Relaxed structures: monolayer BiOCl on W(110)

The learned potential PET-MAD placed the sheet on the contact. DFT then relaxed the sheet and the contact's outer planes.

The sheet on a slab of the contact (Bi20Cl20O20W84), relaxed in r2SCAN+rVV10:
144
Lattice="7.7029 0 0 0 19.2573 0 0 0 28.5067" pbc="T T F"
W 3.852 0 6.979
W 6.419 0.917 6.979
W 1.284 1.834 6.979
W 3.852 2.751 6.979
W 6.419 3.668 6.979
W 1.284 4.585 6.979
W 3.852 5.502 6.979
W 6.419 6.419 6.979
W 1.284 7.336 6.979
W 3.852 8.253 6.979
W 6.419 9.17 6.979
W 1.284 10.087 6.979
W 3.852 11.004 6.979
W 6.419 11.921 6.979
W 1.284 12.838 6.979
W 3.852 13.755 6.979
W 6.419 14.672 6.979
W 1.284 15.589 6.979
W 3.852 16.506 6.979
W 6.419 17.423 6.979
W 1.284 18.34 6.979
W 0 0 9.143
W 2.568 0.917 9.143
W 5.135 1.834 9.143
W 0 2.751 9.143
W 2.568 3.668 9.143
W 5.135 4.585 9.143
W 0 5.502 9.143
W 2.568 6.419 9.143
W 5.135 7.336 9.143
W 0 8.253 9.143
W 2.568 9.17 9.143
W 5.135 10.087 9.143
W 0 11.004 9.143
W 2.568 11.921 9.143
W 5.135 12.838 9.143
W 0 13.755 9.143
W 2.568 14.672 9.143
W 5.135 15.589 9.143
W 0 16.506 9.143
W 2.568 17.423 9.143
W 5.135 18.34 9.143
W 3.852 0 11.39
W 6.419 0.917 11.39
W 1.284 1.834 11.39
W 3.852 2.751 11.39
W 6.419 3.668 11.39
W 1.284 4.585 11.39
W 3.852 5.502 11.39
W 6.419 6.419 11.39
W 1.284 7.336 11.39
W 3.852 8.253 11.39
W 6.419 9.17 11.39
W 1.284 10.087 11.39
W 3.852 11.004 11.39
W 6.419 11.921 11.39
W 1.284 12.838 11.39
W 3.852 13.755 11.39
W 6.419 14.672 11.39
W 1.284 15.589 11.39
W 3.852 16.506 11.39
W 6.419 17.423 11.39
W 1.284 18.34 11.39
W 0.009 2.755 13.503
W 2.556 3.672 13.539
W 0.015 5.5 13.519
W 7.687 8.24 13.508
W 7.69 11.005 13.497
W 0.021 13.771 13.51
W 2.583 14.683 13.521
W 0 16.501 13.526
W 5.128 18.335 13.53
W 7.673 19.244 13.509
W 2.521 0.932 13.609
W 5.172 1.823 13.615
W 5.139 4.573 13.614
W 2.593 6.426 13.582
W 5.111 7.334 13.561
W 2.541 9.189 13.602
W 5.16 10.075 13.578
W 2.524 11.942 13.593
W 5.163 12.828 13.621
W 5.116 15.583 13.607
W 2.574 17.442 13.601
Cl 1.943 5.286 15.967
Cl 5.54 8.894 16.035
Cl 1.972 12.623 16.137
Cl 5.596 16.451 16.074
Cl 1.917 16.751 16.083
Cl 1.953 1.146 16.16
Cl 5.546 1.364 16.163
Cl 5.585 5.029 16.155
Cl 1.919 8.946 16.156
Cl 5.579 12.78 16.19
Bi 3.744 3.167 17.519
Bi 7.586 3.167 17.505
Bi 3.752 14.68 17.516
Bi 7.597 14.684 17.509
Bi 3.745 18.561 17.494
Bi 7.607 18.556 17.482
Bi 3.741 7.019 17.56
Bi 7.601 7.013 17.557
Bi 3.747 10.839 17.574
Bi 7.608 10.84 17.56
O 7.599 1.236 18.704
O 7.601 5.089 18.742
O 7.603 16.623 18.697
O 5.692 18.554 18.735
O 3.746 1.237 18.779
O 1.8 3.173 18.757
O 5.679 3.166 18.767
O 3.739 5.091 18.821
O 1.799 7.008 18.803
O 5.693 7.012 18.794
O 7.602 8.925 18.787
O 1.811 10.839 18.816
O 5.695 10.837 18.811
O 3.751 12.764 18.827
O 7.605 12.764 18.756
O 1.808 14.691 18.757
O 5.689 14.688 18.77
O 3.75 16.622 18.777
O 1.814 18.559 18.751
O 3.747 8.918 18.863
Bi 1.819 1.225 20.021
Bi 5.672 1.221 20.021
Bi 1.829 16.63 20.019
Bi 5.672 16.634 20.017
Bi 1.819 5.069 20.064
Bi 5.664 5.075 20.063
Bi 1.824 8.924 20.105
Bi 5.675 8.926 20.098
Bi 1.824 12.786 20.068
Bi 5.676 12.781 20.07
Cl 3.757 3.142 21.426
Cl 7.591 3.142 21.419
Cl 3.751 14.718 21.43
Cl 7.602 14.718 21.422
Cl 3.749 18.56 21.404
Cl 7.601 18.56 21.396
Cl 3.748 6.985 21.47
Cl 7.591 6.992 21.461
Cl 3.748 10.858 21.469
Cl 7.604 10.86 21.466

The sheet on a slab of the contact (Bi20Cl20O20W105), relaxed in r2SCAN+rVV10:
165
Lattice="7.7029 0 0 0 19.2573 0 0 0 30.7592" pbc="T T F"
W 0 0 7.017
W 2.568 0.917 7.017
W 5.135 1.834 7.017
W 0 2.751 7.017
W 2.568 3.668 7.017
W 5.135 4.585 7.017
W 0 5.502 7.017
W 2.568 6.419 7.017
W 5.135 7.336 7.017
W 0 8.253 7.017
W 2.568 9.17 7.017
W 5.135 10.087 7.017
W 0 11.004 7.017
W 2.568 11.921 7.017
W 5.135 12.838 7.017
W 0 13.755 7.017
W 2.568 14.672 7.017
W 5.135 15.589 7.017
W 0 16.506 7.017
W 2.568 17.423 7.017
W 5.135 18.34 7.017
W 3.852 0 9.175
W 6.419 0.917 9.175
W 1.284 1.834 9.175
W 3.852 2.751 9.175
W 6.419 3.668 9.175
W 1.284 4.585 9.175
W 3.852 5.502 9.175
W 6.419 6.419 9.175
W 1.284 7.336 9.175
W 3.852 8.253 9.175
W 6.419 9.17 9.175
W 1.284 10.087 9.175
W 3.852 11.004 9.175
W 6.419 11.921 9.175
W 1.284 12.838 9.175
W 3.852 13.755 9.175
W 6.419 14.672 9.175
W 1.284 15.589 9.175
W 3.852 16.506 9.175
W 6.419 17.423 9.175
W 1.284 18.34 9.175
W 0 0 11.416
W 2.568 0.917 11.416
W 5.135 1.834 11.416
W 0 2.751 11.416
W 2.568 3.668 11.416
W 5.135 4.585 11.416
W 0 5.502 11.416
W 2.568 6.419 11.416
W 5.135 7.336 11.416
W 0 8.253 11.416
W 2.568 9.17 11.416
W 5.135 10.087 11.416
W 0 11.004 11.416
W 2.568 11.921 11.416
W 5.135 12.838 11.416
W 0 13.755 11.416
W 2.568 14.672 11.416
W 5.135 15.589 11.416
W 0 16.506 11.416
W 2.568 17.423 11.416
W 5.135 18.34 11.416
W 3.852 0 13.653
W 6.419 0.917 13.653
W 1.284 1.834 13.653
W 3.852 2.751 13.653
W 6.419 3.668 13.653
W 1.284 4.585 13.653
W 3.852 5.502 13.653
W 6.419 6.419 13.653
W 1.284 7.336 13.653
W 3.852 8.253 13.653
W 6.419 9.17 13.653
W 1.284 10.087 13.653
W 3.852 11.004 13.653
W 6.419 11.921 13.653
W 1.284 12.838 13.653
W 3.852 13.755 13.653
W 6.419 14.672 13.653
W 1.284 15.589 13.653
W 3.852 16.506 13.653
W 6.419 17.423 13.653
W 1.284 18.34 13.653
W 2.522 0.944 15.845
W 7.683 2.747 15.762
W 2.529 3.662 15.803
W 0.025 5.488 15.792
W 2.597 6.426 15.811
W 5.115 7.343 15.842
W 0.001 8.239 15.785
W 2.544 9.194 15.832
W 5.14 10.072 15.827
W 7.666 11.002 15.765
W 2.506 11.948 15.842
W 0.009 13.764 15.768
W 2.57 14.671 15.767
W 0.031 16.486 15.813
W 2.589 17.44 15.825
W 5.129 18.333 15.787
W 7.679 19.239 15.787
W 5.159 1.821 15.877
W 5.141 4.58 15.883
W 5.153 12.835 15.895
W 5.126 15.585 15.881
Cl 1.693 5.135 18.072
Cl 1.562 16.533 18.203
Cl 1.547 0.862 18.301
Cl 5.316 8.628 18.276
Cl 1.558 8.722 18.313
Cl 5.263 1.113 18.379
Cl 5.299 4.818 18.439
Cl 1.634 12.336 18.371
Cl 5.328 16.223 18.392
Cl 5.287 12.551 18.457
Bi 3.417 2.922 19.719
Bi 7.265 2.912 19.698
Bi 3.421 14.421 19.736
Bi 7.27 14.419 19.737
Bi 3.409 18.307 19.707
Bi 7.274 18.284 19.701
Bi 3.431 6.787 19.784
Bi 7.279 6.763 19.787
Bi 3.423 10.588 19.811
Bi 7.292 10.578 19.794
O 7.275 0.983 20.913
O 7.285 16.361 20.935
O 5.354 18.3 20.948
O 3.411 0.984 20.962
O 1.482 2.921 20.951
O 5.344 2.913 20.965
O 3.416 4.84 21.01
O 7.287 4.834 20.962
O 1.49 6.757 21.022
O 5.378 6.762 21.028
O 7.289 8.666 21.031
O 5.37 10.578 21.043
O 3.428 12.503 21.045
O 7.288 12.508 20.996
O 1.492 14.433 20.985
O 5.358 14.428 20.999
O 3.414 16.365 20.977
O 1.487 18.298 20.964
O 3.428 8.668 21.095
O 1.496 10.58 21.054
Bi 1.487 0.972 22.223
Bi 5.344 0.968 22.219
Bi 1.499 16.375 22.242
Bi 5.34 16.378 22.235
Bi 1.498 4.812 22.273
Bi 5.344 4.813 22.272
Bi 1.506 8.663 22.342
Bi 5.359 8.672 22.335
Bi 1.5 12.53 22.301
Bi 5.354 12.526 22.301
Cl 3.413 2.878 23.628
Cl 7.264 2.883 23.622
Cl 7.274 14.464 23.648
Cl 3.424 18.31 23.61
Cl 7.273 18.312 23.606
Cl 3.433 6.716 23.689
Cl 7.284 6.715 23.685
Cl 3.431 10.603 23.703
Cl 7.285 10.603 23.699
Cl 3.43 14.461 23.651
